Relaxed crystal structures

Na2WO4 (Fd-3m), relaxed in PBE:
{"group": "Fd-3m", "origin": 2, "cell": {"a": 9.241}, "sites": [["W", "8a", 0.125, 0.125, 0.125], ["Na", "16d", 0.5, 0.5, 0.5], ["O", "32e", 0.2373, 0.2373, 0.2373]]}

CsLiWO4 (F-43m), relaxed in PBE:
{"group": "F-43m", "cell": {"a": 8.555}, "sites": [["W", "4a", 0, 0, 0], ["Li", "4c", 0.25, 0.25, 0.25], ["Cs", "4b", 0.5, 0.5, 0.5], ["O", "16e", 0.1207, 0.1207, 0.1207]]}

KLiWO4 (P63), relaxed in PBE:
{"group": "P6_3", "cell": {"a": 5.586, "c": 9.648}, "sites": [["K", "2a", 0, 0, 0], ["W", "2b", "1/3", "2/3", 0.2563], ["Li", "2b", "1/3", "2/3", 0.6419], ["O", "2b", "1/3", "2/3", 0.4419], ["O", "6c", 0.3512, 0.3727, 0.1958]]}

NaLiWO4 (Imma), relaxed in PBE:
{"group": "Imma", "cell": {"a": 6.418, "b": 6.409, "c": 8.703}, "sites": [["Na", "4a", 0, 0, 0], ["Li", "4d", 0.25, 0.25, 0.75], ["W", "4e", 0, 0.25, 0.3872], ["O", "8h", 0, 0.0201, 0.2687], ["O", "8i", 0.2285, 0.25, 0.5067]]}

Al2W3O12 (R32), relaxed in PBE:
{"group": "R32", "cell": {"a": 8.439, "c": 13.049}, "sites": [["Al", "6c", 0, 0, 0.193], ["W", "9d", 0.261, 0, 0], ["O", "18f", 0.2047, 0.1146, -0.0984], ["O", "18f", 0.4664, 0.1725, 0.0572]]}

KAlW2O8 (P-3m1), relaxed in PBE:
{"group": "P-3m1", "cell": {"a": 5.63, "c": 7.343}, "sites": [["Al", "1a", 0, 0, 0], ["K", "1b", 0, 0, 0.5], ["W", "2d", "1/3", "2/3", 0.2283], ["O", "2d", "1/3", "2/3", 0.4667], ["O", "6i", 0.1578, 0.3156, 0.1531]]}

Li2WO4 (I-4), relaxed in PBE:
{"group": "I-4", "cell": {"a": 4.609, "c": 9.284}, "sites": [["W", "2a", 0, 0, 0], ["Li", "2b", 0, 0, 0.5], ["Li", "2c", 0, 0.5, 0.25], ["O", "8g", 0.1991, 0.2543, 0.1078]]}

NaLiWO4 (Cmcm), relaxed in PBE:
{"group": "Cmcm", "cell": {"a": 6.423, "b": 9.458, "c": 6.548}, "sites": [["Na", "4a", 0, 0, 0], ["Li", "4c", 0, 0.6617, 0.25], ["W", "4c", 0, 0.3646, 0.25], ["O", "8f", 0, 0.2585, 0.023], ["O", "8g", 0.218, 0.4835, 0.25]]}
